Relaxed crystal structures

Cu15IrB16Se16S16 (P1), relaxed in r2SCANh:
{"group": "P1", "cell": {"a": 10.354, "b": 10.351, "c": 9.205, "alpha": 89.07, "beta": 88.98, "gamma": 90}, "sites": [["Cu", "1a", 0.432, 0.068, 0], ["Cu", "1a", 0.9355, 0.0683, -0.0028], ["Cu", "1a", 0.4325, 0.5644, -0.0016], ["Cu", "1a", 0.9361, 0.5649, -0.0006], ["Ir", "1a", 0.1887, 0.3173, 0.4993], ["Cu", "1a", 0.6842, 0.3169, 0.4959], ["Cu", "1a", 0.1844, 0.8161, 0.5016], ["Cu", "1a", 0.6855, 0.8169, 0.4989], ["Cu", "1a", 0.4419, 0.3058, 0.253], ["Cu", "1a", 0.9492, 0.2999, 0.2532], ["Cu", "1a", 0.446, 0.8053, 0.2467], ["Cu", "1a", 0.9454, 0.8036, 0.2459], ["Cu", "1a", 0.1974, 0.0565, 0.7462], ["Cu", "1a", 0.6965, 0.0541, 0.751], ["Cu", "1a", 0.1918, 0.5488, 0.7419], ["Cu", "1a", 0.6947, 0.555, 0.7509], ["B", "1a", 0.1954, 0.0755, 0.2539], ["B", "1a", 0.6971, 0.076, 0.2475], ["B", "1a", 0.1951, 0.578, 0.2518], ["B", "1a", 0.695, 0.5769, 0.2479], ["B", "1a", 0.4468, 0.3269, 0.7462], ["B", "1a", 0.9438, 0.3262, 0.7451], ["B", "1a", 0.4463, 0.8271, 0.7508], ["B", "1a", 0.9456, 0.8249, 0.7508], ["B", "1a", 0.4611, 0.0626, 0.4969], ["B", "1a", 0.9524, 0.0621, 0.5014], ["B", "1a", 0.4598, 0.5724, 0.5015], ["B", "1a", 0.9509, 0.5698, 0.4968], ["B", "1a", 0.2049, 0.3165, -0.0008], ["B", "1a", 0.7055, 0.3169, -0.0009], ["B", "1a", 0.2055, 0.8166, -0.0007], ["B", "1a", 0.7057, 0.8165, -0.0008], ["Se", "1a", 0.3275, 0.473, 0.3812], ["Se", "1a", 0.8221, 0.4692, 0.3704], ["Se", "1a", 0.3242, 0.966, 0.3745], ["Se", "1a", 0.823, 0.9658, 0.3719], ["Se", "1a", 0.0735, 0.2192, 0.8705], ["Se", "1a", 0.5723, 0.2178, 0.8733], ["Se", "1a", 0.0744, 0.7161, 0.8729], ["Se", "1a", 0.5724, 0.7181, 0.8756], ["Se", "1a", 0.3508, 0.1901, 0.6157], ["Se", "1a", 0.8448, 0.1929, 0.6231], ["Se", "1a", 0.3484, 0.695, 0.6268], ["Se", "1a", 0.8448, 0.6946, 0.6253], ["Se", "1a", 0.0976, 0.4432, 0.127], ["Se", "1a", 0.5956, 0.4434, 0.1243], ["Se", "1a", 0.0966, 0.9448, 0.1246], ["Se", "1a", 0.5975, 0.9449, 0.1222], ["S", "1a", 0.2936, 0.1944, 0.1271], ["S", "1a", 0.7966, 0.1948, 0.1242], ["S", "1a", 0.2952, 0.6938, 0.1249], ["S", "1a", 0.7951, 0.6933, 0.1227], ["S", "1a", 0.0411, 0.445, 0.6127], ["S", "1a", 0.5471, 0.4451, 0.6237], ["S", "1a", 0.0438, 0.9424, 0.6268], ["S", "1a", 0.548, 0.9429, 0.6256], ["S", "1a", 0.0723, 0.1637, 0.3868], ["S", "1a", 0.5751, 0.1645, 0.3725], ["S", "1a", 0.0724, 0.6682, 0.3751], ["S", "1a", 0.5749, 0.6693, 0.3735], ["S", "1a", 0.3225, 0.4152, 0.8719], ["S", "1a", 0.8235, 0.4163, 0.8737], ["S", "1a", 0.3231, 0.9173, 0.875], ["S", "1a", 0.8242, 0.9156, 0.876]]}

Cu14B14PoSe13S14 (P1), relaxed in r2SCANh:
{"group": "P1", "cell": {"a": 11.56, "b": 9.544, "c": 9.328, "alpha": 120.8, "beta": 82.49, "gamma": 97.04}, "sites": [["Cu", "1a", 0.91, 0.013, 0.97], ["Cu", "1a", 0.3549, 0.1688, 0.8482], ["Cu", "1a", 0.7859, 0.3139, 0.7044], ["Cu", "1a", 0.2145, 0.4573, 0.5607], ["Cu", "1a", 0.643, 0.5968, 0.4166], ["Cu", "1a", 0.0729, 0.7533, 0.2786], ["Cu", "1a", 0.5033, 0.8848, 0.1327], ["Cu", "1a", 0.0039, 0.1387, 0.4143], ["Cu", "1a", 0.4383, 0.2768, 0.2431], ["Cu", "1a", 0.87, 0.4205, 0.1014], ["Cu", "1a", 0.3036, 0.5584, 0.952], ["Cu", "1a", 0.7265, 0.7057, 0.8158], ["Cu", "1a", 0.1573, 0.8474, 0.6728], ["Cu", "1a", 0.5846, 0.9932, 0.5287], ["B", "1a", 0.7208, 0.2181, 0.3019], ["B", "1a", 0.1508, 0.3795, 0.1647], ["B", "1a", 0.5785, 0.5026, 0.0161], ["B", "1a", 0.0085, 0.6426, 0.8731], ["B", "1a", 0.4394, 0.7869, 0.7272], ["B", "1a", 0.8621, 0.9306, 0.588], ["B", "1a", 0.2947, 0.0743, 0.4459], ["B", "1a", 0.2415, 0.9502, 0.0493], ["B", "1a", 0.659, 0.109, 0.9126], ["B", "1a", 0.0913, 0.2514, 0.7728], ["B", "1a", 0.5193, 0.3924, 0.6262], ["B", "1a", 0.9467, 0.5405, 0.4853], ["B", "1a", 0.3784, 0.6818, 0.3416], ["B", "1a", 0.8034, 0.8204, 0.1982], ["Se", "1a", 0.8593, 0.3224, 0.4551], ["Se", "1a", 0.2906, 0.4664, 0.3118], ["Se", "1a", 0.7182, 0.6016, 0.167], ["Se", "1a", 0.1508, 0.7363, 0.0213], ["Se", "1a", 0.5769, 0.8887, 0.8813], ["Se", "1a", 1.0042, 0.028, 0.7345], ["Se", "1a", 0.4335, 0.1748, 0.598], ["Po", "1a", 0.0928, 0.1273, 0.142], ["Se", "1a", 0.5301, 0.2744, 0.9952], ["Se", "1a", 0.9611, 0.4148, 0.8522], ["Se", "1a", 0.3916, 0.5585, 0.7057], ["Se", "1a", 0.8161, 0.7032, 0.5684], ["Se", "1a", 0.2484, 0.8476, 0.4257], ["Se", "1a", 0.6761, 0.9889, 0.2806], ["S", "1a", 0.7709, 0.1908, 0.0814], ["S", "1a", 0.2036, 0.3342, 0.9397], ["S", "1a", 0.6311, 0.4738, 0.796], ["S", "1a", 0.0592, 0.617, 0.6537], ["S", "1a", 0.4914, 0.7608, 0.5087], ["S", "1a", 0.9134, 0.9016, 0.3694], ["S", "1a", 0.3493, 0.0425, 0.2247], ["S", "1a", 0.1642, 0.2176, 0.5587], ["S", "1a", 0.5897, 0.3566, 0.4097], ["S", "1a", 0.0185, 0.5141, 0.2724], ["S", "1a", 0.4494, 0.6448, 0.1245], ["S", "1a", 0.8761, 0.7804, 0.9813], ["S", "1a", 0.3089, 0.924, 0.8373], ["S", "1a", 0.7329, 0.0739, 0.6976]]}
